Relaxed structures from a DFT study of the gas-phase reaction Al(CH3)3 + Si(OH)3(Si(OH)3) → Al(Si(OH)3)(CH3)2 + Si(OH)3(CH3); second reactant: a molecular model of an oxygen vacancy, surface modeled: silica

They can include metastable forms and fragments. Learned potentials proposed many of the starting structures.

A free molecule (1 C, 6 H, 3 O and 1 Si atoms, singlet), relaxed in ωB97X-D3(BJ):
11
pbc="F F F"
C -1.103 -0.985 -0.18
H -1.289 -1.136 -1.255
H -2.024 -0.596 0.281
H -0.881 -1.967 0.265
Si 0.308 0.173 0.097
O 1.594 -0.495 -0.676
H 2.462 -0.135 -0.47
O 0.661 0.374 1.689
H 0.465 1.24 2.059
O -0.013 1.704 -0.435
H -0.18 1.825 -1.374

The products' complex (1 Al, 3 C, 15 H, 6 O and 2 Si atoms, singlet), relaxed in ωB97X-D3(BJ):
27
pbc="F F F"
Al 0.729 -1.087 -0.496
C 1.112 3.468 0.711
H 0.462 4.348 0.829
H 1.736 3.616 -0.183
H 1.767 3.409 1.594
C 1.799 -2.313 0.616
H 1.664 -3.359 0.286
H 2.882 -2.107 0.553
H 1.517 -2.29 1.684
C 1.155 -0.798 -2.386
H 0.596 0.057 -2.803
H 0.902 -1.681 -2.999
H 2.23 -0.598 -2.539
O -0.79 1.713 1.879
H -1.326 0.898 1.945
Si 0.086 1.954 0.536
O -0.703 1.948 -0.872
H -1.426 1.308 -1.032
O 1.148 0.595 0.419
H 1.632 0.399 1.232
Si -1.69 -1.24 0.013
O -2.502 -0.15 -0.982
H -3.456 -0.071 -0.857
O -2.507 -2.689 -0.029
H -2.36 -3.252 -0.795
O -2.038 -0.749 1.587
H -2.616 -1.331 2.091

An intermediate (1 Al, 3 C, 15 H, 6 O and 2 Si atoms, singlet), relaxed in ωB97X-D3(BJ):
27
pbc="F F F"
Al -0.625 0.913 1.33
C -0.862 2.498 0.222
H -0.183 2.486 -0.648
H -1.891 2.58 -0.17
H -0.653 3.427 0.778
C -0.162 -0.331 -2.717
H -0.842 -0.717 -3.494
H 0.857 -0.29 -3.132
H -0.45 0.712 -2.502
C -1.342 0.664 3.129
H -1.029 1.472 3.812
H -2.446 0.669 3.129
H -1.029 -0.292 3.584
O 0.82 -2.662 -0.873
H 0.32 -3.467 -1.058
Si -0.148 -1.292 -1.101
O -1.604 -2.232 -1.317
H -1.962 -2.194 -2.206
O -1.035 -0.586 0.311
H -1.92 -0.982 0.298
Si 1.784 -0.172 -0.143
O 2.554 1.048 -0.929
H 3.428 1.308 -0.619
O 1.225 0.59 1.376
H 1.6 0.156 2.153
O 2.907 -1.198 0.511
H 2.689 -2.11 0.273

The reactants' complex (1 Al, 3 C, 15 H, 6 O and 2 Si atoms, singlet), relaxed in ωB97X-D3(BJ):
27
pbc="F F F"
Al 0.814 1.477 -0.593
C 1.836 2.674 0.593
H 1.224 3.5 0.997
H 2.286 2.145 1.452
H 2.674 3.147 0.051
C 1.657 -0.24 -1.118
H 0.952 -0.866 -1.695
H 2.532 -0.075 -1.771
H 2.025 -0.803 -0.24
C -0.35 2.31 -1.963
H 0.199 3.105 -2.498
H -1.24 2.804 -1.529
H -0.696 1.614 -2.75
O -0.518 0.823 0.733
H -0.362 1.097 1.645
Si -1.552 -0.494 0.488
O -2.762 -0.171 1.544
H -3.272 -0.918 1.876
O -1.943 -0.408 -1.086
H -1.928 0.444 -1.541
Si -0.533 -2.515 0.991
O 0.308 -2.102 2.338
H 0.759 -2.791 2.837
O 0.367 -3.173 -0.204
H 0.97 -2.578 -0.67
O -1.659 -3.65 1.378
H -1.789 -4.356 0.736
